Relaxed surfaces of Lu3AlO6 (R-3)

Miller indices refer to the conventional cell with roughly a = 9.1 Å, c = 10.5 Å. A slab's termination, or an adsorbate's site, needn't be the most stable one. Unless it was free, the lattice is the bulk crystal's, which may come from another functional.

A (21-34) slab (12 Al, 36 Lu and 72 O atoms), relaxed in r2SCAN:
120
Lattice="6.2805 0 0 0.5085 20.0941 0 0 0 25.9076" pbc="T T F"
O 4.155 9.995 7.751
O 5.49 12.199 7.807
Lu 4.331 2.832 7.92
O 1.432 19.777 7.868
O 2.332 2.24 8.027
O 5.824 4.424 8.002
Lu 0.278 6.369 8.05
O 2.33 6.739 8.03
O 6.127 16.341 8.04
Lu 3.35 12.104 8.05
Al 5.873 10.46 8.24
O 3.463 14.199 8.187
O 6.429 8.577 8.305
Lu 2.446 8.904 8.32
Al 2.595 0.253 8.372
O 4.383 0.814 8.361
O 1.473 10.864 8.392
Lu 5.675 14.309 8.418
O 3.565 18.565 8.418
Lu 1.506 17.667 8.455
Lu 6.069 0.367 9.531
Lu 4.661 17.18 9.486
O 3.832 4.016 9.67
O 5.254 6.335 9.757
O 1.056 13.83 9.766
O 2.564 16.354 9.848
Lu 3.085 6.08 9.93
Al 5.65 4.453 9.984
Al 2.89 14.493 9.975
O 1.987 0.636 10.081
O 6.074 2.618 10.139
Lu 1.998 2.837 10.064
O 5.692 10.501 10.071
O 6.491 18.346 10.06
O 1.191 4.998 10.244
O 3.155 8.345 10.207
O 3.278 12.428 10.164
O 4.762 14.959 10.291
Lu 5.428 8.398 10.432
Lu 1.188 11.735 10.498
O 4.257 18.069 11.525
O 5.098 0.275 11.609
Lu 4.318 11.256 11.625
O 0.769 7.916 11.75
Lu 6.363 14.597 11.672
Lu 2.913 0.013 11.865
O 5.416 4.562 11.889
O 2.235 10.418 11.885
O 2.352 14.67 11.881
Al 6.065 18.512 11.927
O 2.928 2.341 12.026
Lu 2.442 16.916 12.028
O 3.006 6.557 12.128
Al 2.619 8.524 12.066
O 6.144 12.431 12.089
Lu 5.166 2.368 12.198
O 4.485 9.072 12.331
O 6.523 16.688 12.292
Lu 0.919 5.77 12.408
O 1.617 18.948 12.372
Lu 4.09 5.27 13.5
O 3.901 12.185 13.536
O 0.524 1.967 13.577
O 5.275 14.446 13.615
Lu 6.124 8.672 13.71
Al 2.39 2.515 13.842
O 2.003 4.482 13.78
O 5.654 18.702 13.819
O 2.082 8.698 13.882
Lu 3.075 14.218 13.88
O 2.774 0.621 14.022
O 5.874 6.477 14.019
Lu 2.096 11.027 14.043
Al 5.733 12.621 13.98
O 3.166 16.463 14.027
O 4.24 3.124 14.158
Lu 5.436 16.537 14.235
O 6.191 10.764 14.299
Lu 1.2 19.878 14.282
O 1.261 13.065 14.382
Lu 4.33 19.398 15.409
Lu 5.861 2.642 15.475
O 0.755 16.174 15.616
O 1.854 2.694 15.701
O 3.818 6.042 15.664
O 2.24 18.705 15.744
O 5.597 0.539 15.837
Lu 3.012 8.202 15.843
O 5.216 8.421 15.768
O 3.022 10.404 15.827
O 5.307 12.787 15.847
Al 5.639 6.586 15.923
Al 2.628 16.64 15.933
Lu 1.924 4.96 15.978
O 2.954 14.78 16.059
O 4.462 17.304 16.142
O 6.036 4.705 16.151
O 1.177 7.023 16.238
Lu 5.22 10.672 16.377
Lu 0.857 13.954 16.422
O 3.536 0.175 17.516
O 0.626 10.225 17.546
Al 2.414 10.787 17.535
O 1.953 12.569 17.489
Lu 4.011 13.467 17.453
Lu 6.123 16.825 17.489
Lu 2.564 2.135 17.587
O 4.86 2.463 17.603
Al 5.416 0.579 17.668
O 2.055 16.935 17.721
O 2.679 4.3 17.877
Lu 4.731 4.67 17.858
O 5.466 6.615 17.906
O 2.677 8.8 17.881
O 5.671 14.793 17.867
Lu 2.168 19.03 17.857
Lu 0.679 8.207 17.988
O 4.085 11.356 18.04
O 6.309 18.935 18.1
O 0.855 1.045 18.157

A (21-31) slab (8 Al, 24 Lu and 48 O atoms), relaxed in r2SCAN with the first 32 atoms held:
80
Lattice="6.2805 0 0 -0.7628 13.7933 0 0 0 26.5442" pbc="T T F"
Lu 2.866 10.537 11.279
Lu 0.685 13.05 11.268
Al 2.632 6.716 11.436
Lu 4.579 0.382 11.603
Lu 2.397 2.895 11.593
O 0.209 3.138 11.804
Lu 5.449 5.108 11.76
O 3.183 4.886 11.877
O 0.78 6.516 12.052
O 2.503 0.764 12.399
O 1.067 11.173 12.376
O 5.15 12.674 12.504
Al 5.518 10.818 12.862
O -0.395 8.961 13.219
O 3.015 7.078 13.325
O 3.688 10.462 13.348
O 4.738 1.327 13.672
O 2.335 2.957 13.847
O 5.309 4.704 13.92
Lu 0.068 2.735 13.963
Lu 3.12 4.948 14.131
Lu 0.939 7.46 14.121
Al 2.886 1.126 14.288
Lu 1.889 11.098 14.445
Lu 4.07 8.586 14.455
Lu 4.941 13.311 14.613
O -0.3 11.342 14.656
O 2.674 13.089 14.729
O 1.034 0.926 14.904
O 1.321 5.584 15.228
O 1.994 8.968 15.251
O 5.404 7.085 15.357
O 3.607 7.592 7.64
O 3.155 4.247 7.726
O 2.627 0.282 8.072
O 4.278 12.603 8.121
O 5.659 2.081 8.185
Lu 0.388 0.171 8.287
Lu 3.533 2.225 8.39
Lu 1.245 4.655 8.504
Lu 4.09 5.964 8.737
Lu 2.157 8.558 8.744
Al 2.541 12.452 8.757
O 0.056 8.863 8.913
Lu 5.232 10.698 8.914
O 2.953 10.546 8.966
O 0.609 12.096 9.14
O 1.595 2.892 9.533
O 5.67 4.509 9.575
O 2.107 6.216 9.59
Al 6.03 2.593 10
O 0.126 0.731 10.339
O 4.207 2.245 10.443
O 2.764 12.666 10.552
O 4.453 6.917 10.759
O 2.128 8.522 10.928
O 5.056 10.322 11.009
Lu -0.186 8.319 11.075
Al 5.755 5.222 15.762
O -0.15 3.372 16.045
O 3.314 1.532 16.112
O 3.94 4.895 16.168
O 4.184 9.503 16.574
O 1.851 11.124 16.728
O 4.732 12.956 16.686
Lu 2.597 13.126 16.937
Lu 1.278 2.02 17.038
Al 2.285 9.166 17.021
Lu -0.442 10.883 17.1
Lu 4.358 2.928 17.291
Lu 2.084 5.571 17.313
O -0.061 5.758 17.5
Lu 5.191 7.641 17.455
O 0.555 8.986 17.627
O 2.962 7.518 17.654
O 1.697 0.122 17.952
O 2.418 3.541 17.99
O 5.644 1.405 18.184
Al 5.522 13.517 18.257
O 5.405 11.915 18.871

A (11-23) slab (8 Al, 24 Lu and 48 O atoms), relaxed in r2SCAN with the first 32 atoms held:
80
Lattice="6.2805 0 0 0.2543 14.267 0 0 0 26.0458" pbc="T T F"
O 5.659 3.398 11.031
O 3.269 5.429 10.973
Lu 1.193 4.643 11.375
O 5.563 13.404 11.372
O 3.183 1.184 11.502
O 4.197 11.129 11.598
Lu 3.375 13.199 11.621
Lu 5.449 1.306 11.721
Al 6.026 11.623 11.941
Lu 6.349 7.673 12.162
Lu 2.397 10.048 12.262
O 1.575 12.118 12.284
O 2.335 7.796 12.381
Lu 4.324 4.337 12.508
O 0.209 9.842 12.511
O 2.248 3.551 12.91
O 6.139 5.582 12.852
O 0.78 1.05 13.136
Al 2.632 1.671 13.32
O 4.483 2.292 13.505
O 3.269 14.059 13.73
O 5.659 12.028 13.788
O 5.309 7.767 14.13
Lu 1.193 13.273 14.133
O 3.183 9.814 14.26
O 3.942 5.492 14.356
Lu 3.12 7.562 14.379
Lu 5.449 9.936 14.479
Al 5.772 5.986 14.699
Lu 6.095 2.036 14.92
Lu 2.143 4.411 15.02
O 1.321 6.481 15.042
O 1.264 12.428 7.757
O 6.045 8.95 8.381
Al 2.893 12.788 8.404
O 4.202 13.957 8.422
O 3.443 11.135 8.476
O 5.529 4.813 8.625
Lu 1.347 10.335 8.66
O 3.45 6.838 8.788
O 4.155 2.671 8.901
Lu 3.355 4.689 8.9
Lu 5.635 6.952 8.984
Lu 6.233 13.434 9.171
Al 5.905 3.106 9.25
O 1.531 3.518 9.436
Lu 2.53 1.409 9.469
O 0.164 1.312 9.58
Lu 4.583 9.925 9.725
O 2.176 13.529 9.899
O 6.338 11.257 10.072
O 2.461 9.188 10.179
O 1.01 6.658 10.417
Al 2.855 7.338 10.501
O 4.725 7.886 10.792
O 2.062 2.118 15.113
Lu 4.345 12.949 15.23
O 6.19 4.197 15.354
O 6.104 14.246 15.54
O 2.265 12.267 15.702
O 0.801 9.735 15.886
Al 2.652 10.318 16.074
O 4.506 10.964 16.257
O 3.033 8.49 16.415
O 5.376 6.34 16.765
O 3.072 3.928 16.913
Lu 2.855 1.752 17.008
O 5.169 2.067 17.097
Lu 5.065 4.234 17.144
Lu 0.997 7.646 17.064
O 4.085 14.071 17.241
Al 5.719 0.217 17.35
Lu 6.21 10.689 17.629
O 1.17 0.749 17.748
Lu 2.244 12.887 17.764
Lu 4.073 7.623 17.94
O 2.133 10.784 17.859
O 6.38 12.837 18.019
O 5.825 8.755 18.346
O 2.268 6.779 18.423

A (10-11) slab (8 Al, 24 Lu and 48 O atoms), relaxed in r2SCAN with the first 34 atoms held:
80
Lattice="8.7004 0 0 0 9.06 0 0 0 27.7796" pbc="T T F"
O 0.696 3.512 11.835
O 5.046 8.042 11.835
Lu 8.595 1.403 11.851
O 6.844 2.864 11.854
Lu 4.244 5.933 11.851
O 2.494 7.394 11.854
Al 3.432 0 12.293
Al 7.783 4.53 12.293
O 4.371 1.666 12.731
Lu 2.62 3.127 12.734
O 0.021 6.196 12.731
Lu 6.971 7.657 12.734
O 1.819 1.018 12.75
O 6.169 5.548 12.75
O 7.53 0.576 13.591
O 3.18 5.106 13.591
Lu 6.101 2.238 13.89
Lu 1.751 6.768 13.89
O 7.661 3.882 14.14
O 3.311 8.412 14.14
O 2.193 3.007 14.902
O 6.544 7.537 14.902
Lu 1.858 0.835 15.023
Lu 6.208 5.365 15.023
O 4.904 3.583 15.156
O 0.554 8.113 15.156
Al 7.599 0 15.427
Al 3.249 4.53 15.427
O 5.944 0.947 15.699
O 1.594 5.477 15.699
Lu 0.29 3.695 15.832
Lu 4.64 8.225 15.832
O 8.654 1.523 15.953
O 4.304 6.053 15.953
O 8.649 5.086 7.832
Lu 1.571 6.63 7.764
O 3.165 8.175 7.926
O 2.565 3.017 8.718
O 6.766 7.529 8.661
Lu 2.169 0.846 8.835
Lu 6.672 5.415 8.78
O 0.653 8.108 8.834
O 5.294 3.694 8.896
Al 7.749 8.924 9.35
Lu 0.648 3.732 9.433
Al 3.683 4.391 9.353
O 2.087 5.508 9.435
Lu 4.817 8.154 9.422
O 6.24 0.777 9.547
O 0.196 1.517 9.559
O 4.63 6.019 9.664
O 3.458 0.634 10.438
O 7.891 5.153 10.487
Lu 5.207 2.262 10.589
Lu 0.769 6.784 10.779
O 3.731 3.933 11.085
O 8.132 8.45 11.081
O 3.256 0.697 16.603
O 7.607 5.224 16.594
Lu 4.767 2.304 16.894
Lu 0.534 6.892 17.102
O 3.246 3.915 17.244
O 7.669 8.512 17.294
O 2.316 7.396 18.13
O 4.712 8.047 18.111
Lu 8.181 1.426 18.207
O 6.382 3.085 18.201
O 0.229 3.568 18.237
Lu 3.938 5.848 18.224
Al 3.016 0.002 18.282
Al 7.413 4.806 18.332
O 1.49 0.966 18.773
O 3.983 1.505 18.927
Lu 2.274 3.011 18.934
O 5.895 5.638 18.92
O 8.307 6.275 18.929
Lu 6.656 7.751 19.012
O 6.806 0.79 19.798
Lu 5.399 2.539 19.962
O 3.756 4.007 20.002

A (11-20) slab (12 Al, 36 Lu and 72 O atoms), relaxed in r2SCAN with the first 46 atoms held:
120
Lattice="8.7004 0 0 0.7342 12.5396 0 0 0 28.83" pbc="T T F"
Lu 5.346 3.577 12.03
Lu 5.713 9.847 12.03
O 5.773 5.744 12.15
O 6.14 12.014 12.15
O 1.122 2.696 12.293
O 1.489 8.966 12.293
Lu 2.852 1.538 12.865
Lu 1.865 4.732 12.919
Lu 3.22 7.807 12.865
Lu 2.232 11.002 12.919
O 3.595 3.574 13.491
O 3.962 9.844 13.491
O 7.645 0.526 13.634
O 8.012 6.795 13.634
Lu 8.072 2.693 13.754
Lu 8.439 8.963 13.754
O 6.147 3.593 14.139
O 6.514 9.862 14.139
O 1.655 0.271 14.21
O 2.022 6.541 14.21
Lu 6.108 5.865 14.322
Lu 6.475 12.135 14.322
O 4.412 1.287 14.509
O 4.78 7.557 14.509
O 0.436 4.433 14.581
O 0.803 10.703 14.581
Al 0 0 15.157
Al 4.534 3.135 15.157
Al 0.367 6.27 15.157
Al 4.901 9.405 15.157
O 8.631 1.837 15.733
O 8.999 8.107 15.733
O 4.655 4.983 15.805
O 5.022 11.252 15.805
Lu 2.959 0.405 15.992
Lu 3.326 6.674 15.992
O 7.413 5.999 16.104
O 7.78 12.268 16.104
O 2.92 2.677 16.175
O 3.288 8.947 16.175
Lu 0.996 3.577 16.56
Lu 1.363 9.847 16.56
O 1.423 5.744 16.68
O 1.79 12.014 16.68
O 5.472 2.696 16.823
O 5.84 8.966 16.823
O 7.757 12.444 7.256
O 5.293 2.853 7.905
O 5.785 9.143 7.877
Lu 7.043 1.582 8.387
Lu 6.622 11.146 8.399
Lu 6.094 4.656 8.566
Lu 7.472 8.115 8.57
O 3.223 0.474 9.109
O 7.776 3.692 9.099
O 3.648 6.777 9.103
Lu 3.608 2.559 9.245
Lu 4.043 8.93 9.237
O 8.134 9.935 9.228
O 1.806 3.629 9.575
O 6.382 6.608 9.622
O 2.18 9.894 9.61
O 5.934 0.367 9.745
Lu 1.852 5.795 9.799
Lu 2.151 12.089 9.771
O 8.742 1.273 9.885
O 0.449 7.491 9.852
O 4.735 4.455 10.106
O 5.111 10.716 10.086
Al 0.201 3.154 10.537
Al 4.683 6.307 10.626
Al 0.613 9.465 10.614
Al 5.035 12.523 10.627
O 4.229 1.859 11.197
O 4.636 8.12 11.181
O 0.356 4.998 11.289
O 0.7 11.276 11.314
Lu 7.321 0.419 11.459
Lu 7.71 6.641 11.47
O 3.042 6.016 11.572
O 3.374 12.284 11.568
O 7.268 2.66 11.657
O 7.641 8.872 11.652
Lu 7.187 1.567 17.34
Lu 6.16 4.785 17.437
Lu 7.598 7.775 17.397
Lu 6.558 10.993 17.399
O 7.885 3.573 17.896
O 8.281 9.868 17.939
O 3.741 6.817 18.163
O 3.258 0.474 18.341
Lu 4.084 8.928 18.326
Lu 3.68 2.711 18.363
O 6.133 0.253 18.712
O 1.727 3.535 18.703
O 2.143 9.891 18.683
O 6.441 6.555 18.755
Lu 2.045 12.132 18.804
O 8.777 1.327 19.03
O 4.906 4.319 19.091
Lu 1.83 5.835 19.072
O 0.499 7.655 19.064
O 5.175 10.775 19.134
Al 8.694 3.292 19.505
Al 9.136 9.519 19.531
Al 4.591 0.121 19.665
Al 4.701 6.4 19.926
O 4.419 1.839 20.244
O 8.796 4.977 20.159
O 9.294 11.282 20.216
O 4.863 8.228 20.255
Lu 7.312 0.446 20.509
Lu 7.647 6.687 20.493
O 3.184 5.828 20.591
O 7.376 2.661 20.7
O 7.815 8.993 20.732
Lu 5.51 3.638 20.935
Lu 5.977 9.873 20.92
O 5.913 5.709 21.218
O 6.194 12.016 21.173

A (0001) slab (12 Al, 36 Lu and 72 O atoms), relaxed in r2SCAN:
120
Lattice="9.06 0 0 0 15.6924 0 0 0 25.6685" pbc="T T F"
Al 0.006 0.004 7.874
O 7.478 0.256 8.4
O 1.018 1.242 8.415
O 3.463 11.707 8.361
O 6.2 12.931 8.412
O 3.85 14.609 8.437
O 1.635 4.999 8.487
O 0.573 14.214 8.46
O 8.007 3.907 8.581
O 8.416 6.92 8.567
O 5.533 9.245 8.775
O 5.175 6.218 8.908
Lu 5.294 0.366 8.983
Lu 2.214 3.102 9.008
O 2.725 8.056 8.957
Lu 1.566 12.232 9.017
Lu 6.667 10.925 9.115
Al 4.497 12.995 9.15
Al 9.023 5.352 9.292
Lu 6.079 4.434 9.398
Lu 0.724 8.216 9.529
Lu 6.621 7.604 9.601
Lu 3.665 9.823 9.583
Lu 8.198 2.136 9.714
Lu 3.172 6.118 9.658
Lu 7.615 13.894 9.696
Lu 2.283 15.357 9.718
O 3.565 1.348 9.877
O 6.04 2.241 9.924
O 3.938 3.933 9.92
O 1.474 10.35 9.92
O 8.513 12.005 9.881
O 8.011 9.42 9.952
O 0.776 3.318 10.436
O 5.119 11.661 10.421
O 2.724 13.324 10.396
O 5.676 14.627 10.4
O 7.49 5.473 10.559
O 1.01 6.368 10.59
Al 9.019 10.575 11.036
Al 4.497 2.553 11.08
O 8.357 1.507 11.821
O 3.53 6.483 11.844
O 6.18 7.638 11.808
O 3.877 9.405 11.76
O 8.07 14.372 11.789
O 1.65 15.506 11.779
O 0.576 8.954 12.041
O 5.541 3.852 12.126
O 7.497 10.768 12.192
O 5.091 1.202 12.297
O 3.042 2.793 12.277
O 0.914 11.678 12.252
Lu 0.866 3.071 12.501
Lu 5.291 10.987 12.472
Lu 2.271 13.388 12.497
Lu 5.963 14.894 12.478
Lu 6.859 5.64 12.567
Lu 1.443 6.921 12.589
Al 0 0 12.834
Al 4.53 7.846 12.834
Lu 7.617 8.771 13.079
Lu 2.201 10.053 13.102
Lu 3.097 0.799 13.191
Lu 6.789 2.305 13.171
Lu 3.769 4.705 13.196
Lu 8.194 12.622 13.168
O 8.146 4.014 13.417
O 6.018 12.899 13.391
O 3.969 14.491 13.372
O 1.563 4.925 13.477
O 3.519 11.84 13.542
O 8.484 6.738 13.628
O 5.53 9.209 13.824
O 0.703 14.185 13.847
O 7.41 0.187 13.889
O 0.99 1.321 13.879
O 5.183 6.288 13.908
O 2.88 8.054 13.861
Al 0.041 5.117 14.633
Al 4.563 13.139 14.589
O 8.05 9.325 15.078
O 1.57 10.219 15.11
O 3.941 4.032 15.248
O 8.284 12.374 15.232
O 3.384 1.066 15.268
O 6.336 2.369 15.273
O 7.586 5.342 15.749
O 1.049 6.272 15.716
O 5.122 11.759 15.749
O 3.02 13.451 15.745
O 0.547 3.688 15.787
O 5.495 14.345 15.792
Lu 6.777 0.335 15.95
Lu 1.445 1.798 15.973
Lu 5.888 9.574 16.01
Lu 0.862 13.557 15.954
Lu 5.395 5.87 16.085
Lu 8.336 7.476 16.14
Lu 2.439 8.089 16.068
Lu 2.981 11.259 16.271
Al 0.037 10.34 16.377
Al 4.563 2.698 16.519
Lu 2.393 4.767 16.554
Lu 7.494 3.46 16.651
O 6.335 7.636 16.711
Lu 6.846 12.59 16.661
Lu 3.766 15.326 16.685
O 3.885 9.474 16.761
O 3.527 6.447 16.894
O 0.644 8.773 17.101
O 1.053 11.785 17.088
O 5.21 1.083 17.231
O 8.487 1.478 17.209
O 7.425 10.694 17.181
O 2.86 2.762 17.257
O 5.597 3.985 17.308
O 8.042 14.451 17.254
O 1.583 15.436 17.269
Al 9.054 15.688 17.795

A (12-32) slab (8 Al, 24 Lu and 48 O atoms), relaxed in r2SCAN:
80
Lattice="8.7004 0 0 -0.3671 11.0179 0 0 0 25.2973" pbc="T T F"
Lu 0.486 6.105 7.842
O -0.011 4.154 8.025
O 7.669 9.506 8.048
Lu 6.74 0.208 8.162
O 4.891 1.175 8.316
O 4.821 6.727 8.292
O 2.222 0.751 8.559
O 2.234 6.22 8.722
Lu 1.198 2.566 8.86
Lu 6.252 7.997 8.894
Al 3.406 10.881 9.008
O 5.396 4.285 9.149
Al 3.949 5.409 9.088
O 2.443 9.366 9.224
O 5.117 9.852 9.155
O 8.146 1.113 9.389
O 2.892 3.731 9.409
O 7.926 6.559 9.393
Lu 0.506 10.299 9.457
Lu 7.324 4.401 9.871
Lu 4.624 2.508 10.059
Lu 2.274 7.644 10.479
O 4.06 0.412 10.732
O 0.43 3.161 10.775
O 3.679 5.886 10.855
O 0.309 8.636 10.897
O 6.301 8.043 11.039
O 6.565 2.673 11.105
Al 8.146 1.591 11.358
Lu 2.128 4.379 11.434
Al 7.977 7.121 11.36
Lu 5.092 9.884 11.378
O 1.041 0.484 11.491
O 0.905 6.196 11.645
O 6.902 5.562 11.692
O 6.852 10.996 11.912
O 3.595 2.861 12.098
O 3.557 8.415 12.069
Lu 5.042 6.706 12.271
Lu 2.941 0.762 12.541
Lu -0.059 9.785 12.757
Lu 6.54 3.84 13.026
O 8.025 2.131 13.228
O 7.987 7.685 13.199
O 4.363 10.568 13.386
O 4.681 4.985 13.605
O 1.977 4.35 13.652
O 1.841 10.062 13.806
Lu 6.49 0.663 13.919
Al 3.605 3.425 13.937
Lu 0.754 6.167 13.864
Al 3.436 8.956 13.939
O 5.017 7.873 14.192
O 5.281 2.504 14.259
O 2.573 1.91 14.401
O 7.903 4.66 14.442
O 2.452 7.386 14.522
O 7.522 10.134 14.565
Lu 0.608 2.903 14.818
Lu 6.958 8.039 15.239
Lu 4.258 6.146 15.426
Lu 2.376 0.247 15.84
O 3.656 3.988 15.904
O -0.01 6.816 15.888
O 3.436 9.433 15.908
O 6.465 0.694 16.143
O 0.438 1.181 16.073
O 6.186 6.261 16.148
Al 7.633 5.137 16.21
Al 7.809 10.683 16.29
Lu 5.33 2.55 16.404
Lu 1.683 7.98 16.437
O 0.648 4.326 16.575
O 0.66 9.796 16.739
O 6.762 3.82 17.006
O 6.692 9.372 16.981
Lu 4.842 10.339 17.136
O 3.914 1.041 17.249
O 2.893 6.393 17.273
Lu 2.395 4.441 17.455

A (21-31) slab (16 Al, 48 Lu and 96 O atoms), relaxed in r2SCAN:
160
Lattice="12.5611 0 0 -0.7628 13.7933 0 0 0 26.65" pbc="T T F"
O -0.45 11.85 8.012
O 3.336 13.393 8.018
Al 11.406 13.389 7.971
O 9.15 9.671 8.142
O 9.732 13.207 8.085
O 2.988 10.003 8.22
O 6.294 12.012 8.228
O 8.619 5.793 8.515
O 4.775 4.444 8.614
O 2.414 5.952 8.612
O 0.485 0.896 8.653
O 11.089 4.534 8.658
O 5.403 7.666 8.701
O 11.654 7.653 8.714
Lu 6.409 5.781 8.823
Lu 0.204 5.858 8.814
Lu 9.518 7.704 8.908
Lu 3.282 7.958 8.905
Lu 7.164 10.203 8.856
Lu 1.042 10.483 8.947
Lu 4.198 11.748 8.911
Lu 7.733 13.49 8.997
Lu 2.668 0.375 9.134
Lu 10.224 11.171 9.15
Al 3.062 4.326 9.283
Al 9.314 4.254 9.286
O 9.746 2.437 9.417
Lu 5.711 2.586 9.434
Lu 11.931 2.703 9.363
O 6.767 0.795 9.461
O 3.438 2.384 9.487
O 1.136 3.956 9.684
O 7.374 3.933 9.76
O 7.635 8.352 10.045
O 1.361 8.544 9.998
O 1.861 12.017 10.042
O 5.407 9.984 10.107
O 11.719 10.005 10.133
O 8.265 11.615 10.056
Al 5.799 8.161 10.501
Al 12.092 8.202 10.469
O -0.07 6.349 10.891
O 6.142 6.282 10.896
O 3.944 7.808 10.98
O 10.242 7.8 10.973
O 3.305 4.493 11.1
O 9.583 4.484 11.104
O 10.536 12.458 11.143
O 8.838 0.185 11.238
O 4.201 12.523 11.15
O 2.503 0.4 11.363
O 11.827 2.084 11.417
Lu 0.289 0.085 11.546
Lu 6.545 0.153 11.509
O 5.545 2.195 11.541
Lu 9.571 2.204 11.625
Lu 3.353 2.334 11.744
Lu 7.509 4.835 11.824
Lu 1.219 4.861 11.806
Al 8.644 12.231 11.828
Al 2.369 12.288 11.817
Lu 2.133 8.468 12.068
Lu 8.43 8.463 12.062
Lu 5.146 10.689 12.123
Lu 4.362 6.012 12.158
Lu 10.66 6.012 12.17
Lu 11.478 10.667 12.213
O -0.038 8.709 12.303
O 6.226 8.701 12.28
O 9.243 10.445 12.333
O 2.894 10.472 12.31
O 0.492 12.123 12.477
O 6.754 12.099 12.454
O 1.561 2.94 12.843
O 7.864 2.938 12.909
O 11.985 4.47 13.021
O 2.26 6.338 12.965
O 8.555 6.356 12.958
O 5.716 4.512 13.102
Al 12.287 2.61 13.288
Al 6.046 2.618 13.362
O 0.056 0.717 13.548
O 6.349 0.758 13.629
O 10.469 2.29 13.741
O 2.749 12.683 13.685
O 9.015 12.666 13.692
O 4.211 2.288 13.807
O 4.517 6.898 14.173
O 10.816 6.923 14.196
O 2.115 8.55 14.34
O 8.327 8.577 14.317
O 5.047 10.313 14.347
Lu 6.092 8.354 14.437
O 11.344 10.321 14.37
Lu -0.137 8.332 14.527
Lu 0.647 13.009 14.492
Lu 6.91 13.009 14.48
Lu 2.876 10.554 14.582
Lu 9.141 10.559 14.588
Lu 4.553 0.367 14.844
Lu 10.824 0.393 14.826
Al 2.64 6.734 14.833
Al 8.926 6.791 14.822
Lu 2.419 2.895 14.906
Lu 8.762 3.024 15.025
O 0.227 3.033 15.109
Lu 5.483 5.144 15.104
Lu 11.788 5.075 15.141
O 6.506 3.144 15.233
O 3.269 4.828 15.287
O 9.495 5.043 15.412
O 2.467 0.735 15.549
O 8.75 0.745 15.546
O 0.808 6.498 15.5
O 7.034 6.564 15.507
O 1.066 11.213 15.67
O 7.328 11.221 15.677
O 5.079 12.673 15.759
O 11.428 12.739 15.754
Al 11.772 10.861 16.149
Al 5.478 10.82 16.181
O -0.398 9.038 16.543
O 5.851 9.016 16.517
O 3.148 7.004 16.608
O 9.306 7.407 16.594
O 9.935 10.67 16.605
O 3.649 10.477 16.652
O 10.959 1.295 16.89
O 4.636 1.272 16.966
Lu 0.061 2.642 17.216
O 2.334 2.844 17.163
O 8.587 2.791 17.233
O 11.566 4.433 17.188
Lu 6.402 2.526 17.287
Al 2.71 0.903 17.367
Al 9.019 0.974 17.364
Lu 3.104 4.853 17.516
Lu 7.347 7.851 17.5
Lu 9.837 5.532 17.653
Lu 0.811 7.273 17.739
Lu 3.967 8.538 17.703
Lu 1.727 11.063 17.745
Lu 8.052 11.318 17.742
Lu 10.406 8.819 17.794
Lu 4.805 13.164 17.836
Lu 11.161 13.241 17.827
O -0.394 11.355 17.949
O 5.916 11.369 17.936
O 7.244 0.694 17.992
O 0.997 0.785 18.036
O 5.287 4.333 17.997
O 2.595 13.07 18.038
O 8.951 13.229 18.135
O 11.277 7.009 18.422
O 2.021 9.019 18.43
O 8.42 9.351 18.508
O 1.673 5.628 18.632
O 7.838 5.815 18.565
O 5.459 7.171 18.638
Al 6.164 5.633 18.679
